Relaxed structures: Li2RaGeSe4

In Li2RaGeSe4, every Ge atom was replaced by Si, Ti or Pb. Each began in the structure of Li2RaGeSe4, and the atoms and the lattice relaxed within its symmetry.

Li2RaGeSe4 (I-42m), relaxed in PBEsol (VASP):
{"group": "I-42m", "cell": {"a": 7.009, "c": 8.459}, "sites": [["Ge", "2b", 0, 0, 0.5], ["Li", "4d", 0, 0.5, 0.25], ["Ra", "2a", 0, 0, 0], ["Se", "8i", 0.1942, 0.1942, 0.3369]]}

Li2RaGeSe4 (I-42m), relaxed in MS0 (VASP):
{"group": "I-42m", "cell": {"a": 7.019, "c": 8.685}, "sites": [["Ge", "2b", 0, 0, 0.5], ["Li", "4d", 0, 0.5, 0.25], ["Ra", "2a", 0, 0, 0], ["Se", "8i", 0.1925, 0.1925, 0.34]]}

Li2RaGeSe4 (I-42m), relaxed in sX-LDA (VASP):
{"group": "I-42m", "cell": {"a": 6.904, "c": 8.451}, "sites": [["Ge", "2b", 0, 0, 0.5], ["Li", "4d", 0, 0.5, 0.25], ["Ra", "2a", 0, 0, 0], ["Se", "8i", 0.1934, 0.1934, 0.3378]]}

Li2RaSiSe4 (I-42m), relaxed in PBEsol (VASP):
{"group": "I-42m", "cell": {"a": 6.953, "c": 8.404}, "sites": [["Li", "4d", 0, 0.5, 0.25], ["Ra", "2a", 0, 0, 0], ["Se", "8i", 0.1895, 0.1895, 0.3427], ["Si", "2b", 0, 0, 0.5]]}

Li2RaSiSe4 (I-42m), relaxed in MS0 (VASP):
{"group": "I-42m", "cell": {"a": 6.959, "c": 8.656}, "sites": [["Li", "4d", 0, 0.5, 0.25], ["Ra", "2a", 0, 0, 0], ["Se", "8i", 0.1877, 0.1877, 0.3454], ["Si", "2b", 0, 0, 0.5]]}

Li2RaSiSe4 (I-42m), relaxed in sX-LDA (VASP):
{"group": "I-42m", "cell": {"a": 6.843, "c": 8.404}, "sites": [["Li", "4d", 0, 0.5, 0.25], ["Ra", "2a", 0, 0, 0], ["Se", "8i", 0.1884, 0.1884, 0.3433], ["Si", "2b", 0, 0, 0.5]]}

Li2RaSiSe4 (I-42m), relaxed in HSE06 (VASP):
{"group": "I-42m", "cell": {"a": 6.973, "c": 8.591}, "sites": [["Li", "4d", 0, 0.5, 0.25], ["Ra", "2a", 0, 0, 0], ["Se", "8i", 0.1871, 0.1871, 0.3451], ["Si", "2b", 0, 0, 0.5]]}

Li2RaTiSe4 (I-42m), relaxed in r2SCAN (VASP):
{"group": "I-42m", "cell": {"a": 7.07, "c": 8.733}, "sites": [["Li", "4d", 0, 0.5, 0.25], ["Ra", "2a", 0, 0, 0], ["Se", "8i", 0.1936, 0.1936, 0.3385], ["Ti", "2b", 0, 0, 0.5]]}

Li2RaTiSe4 (I-42m), relaxed in MS0 (VASP):
{"group": "I-42m", "cell": {"a": 7.044, "c": 8.774}, "sites": [["Li", "4d", 0, 0.5, 0.25], ["Ra", "2a", 0, 0, 0], ["Se", "8i", 0.1946, 0.1946, 0.3381], ["Ti", "2b", 0, 0, 0.5]]}

Li2RaTiSe4 (I-42m), relaxed in sX-LDA (VASP):
{"group": "I-42m", "cell": {"a": 6.911, "c": 8.528}, "sites": [["Li", "4d", 0, 0.5, 0.25], ["Ra", "2a", 0, 0, 0], ["Se", "8i", 0.1941, 0.1941, 0.3365], ["Ti", "2b", 0, 0, 0.5]]}

Li2RaTiSe4 (I-42m), relaxed in HSE06 (VASP):
{"group": "I-42m", "cell": {"a": 7.049, "c": 8.712}, "sites": [["Li", "4d", 0, 0.5, 0.25], ["Ra", "2a", 0, 0, 0], ["Se", "8i", 0.193, 0.193, 0.3386], ["Ti", "2b", 0, 0, 0.5]]}

Li2RaPbSe4 (I-42m), relaxed in PBEsol (VASP):
{"group": "I-42m", "cell": {"a": 7.18, "c": 8.641}, "sites": [["Li", "4d", 0, 0.5, 0.25], ["Pb", "2b", 0, 0, 0.5], ["Ra", "2a", 0, 0, 0], ["Se", "8i", 0.209, 0.209, 0.3194]]}

Li2RaPbSe4 (I-42m), relaxed in MS0 (VASP):
{"group": "I-42m", "cell": {"a": 7.192, "c": 8.897}, "sites": [["Li", "4d", 0, 0.5, 0.25], ["Pb", "2b", 0, 0, 0.5], ["Ra", "2a", 0, 0, 0], ["Se", "8i", 0.2074, 0.2074, 0.3238]]}

Li2RaPbSe4 (I-42m), relaxed in sX-LDA (VASP):
{"group": "I-42m", "cell": {"a": 7.08, "c": 8.632}, "sites": [["Li", "4d", 0, 0.5, 0.25], ["Pb", "2b", 0, 0, 0.5], ["Ra", "2a", 0, 0, 0], ["Se", "8i", 0.2082, 0.2082, 0.3206]]}

Li2RaPbSe4 (I-42m), relaxed in HSE06 (VASP):
{"group": "I-42m", "cell": {"a": 7.207, "c": 8.852}, "sites": [["Li", "4d", 0, 0.5, 0.25], ["Pb", "2b", 0, 0, 0.5], ["Ra", "2a", 0, 0, 0], ["Se", "8i", 0.2061, 0.2061, 0.324]]}

Li2RaSiSe4 (I-42m), held on the lattice of Li2RaGeSe4, relaxed in PBEsol (VASP):
{"group": "I-42m", "cell": {"a": 7.009, "c": 8.459}, "sites": [["Li", "4d", 0, 0.5, 0.25], ["Ra", "2a", 0, 0, 0], ["Se", "8i", 0.1884, 0.1884, 0.3431], ["Si", "2b", 0, 0, 0.5]]}

Li2RaSiSe4 (I-42m), held on the lattice of Li2RaGeSe4, relaxed in r2SCAN (VASP):
{"group": "I-42m", "cell": {"a": 7.053, "c": 8.641}, "sites": [["Li", "4d", 0, 0.5, 0.25], ["Ra", "2a", 0, 0, 0], ["Se", "8i", 0.1864, 0.1864, 0.346], ["Si", "2b", 0, 0, 0.5]]}

Li2RaSiSe4 (I-42m), held on the lattice of Li2RaGeSe4, relaxed in MS0 (VASP):
{"group": "I-42m", "cell": {"a": 7.02, "c": 8.689}, "sites": [["Li", "4d", 0, 0.5, 0.25], ["Ra", "2a", 0, 0, 0], ["Se", "8i", 0.1867, 0.1867, 0.3458], ["Si", "2b", 0, 0, 0.5]]}

Li2RaSiSe4 (I-42m), held on the lattice of Li2RaGeSe4, relaxed in sX-LDA (VASP):
{"group": "I-42m", "cell": {"a": 6.904, "c": 8.449}, "sites": [["Li", "4d", 0, 0.5, 0.25], ["Ra", "2a", 0, 0, 0], ["Se", "8i", 0.1875, 0.1875, 0.3441], ["Si", "2b", 0, 0, 0.5]]}

Li2RaSiSe4 (I-42m), held on the lattice of Li2RaGeSe4, relaxed in HSE06 (VASP):
{"group": "I-42m", "cell": {"a": 7.032, "c": 8.654}, "sites": [["Li", "4d", 0, 0.5, 0.25], ["Ra", "2a", 0, 0, 0], ["Se", "8i", 0.186, 0.186, 0.3458], ["Si", "2b", 0, 0, 0.5]]}
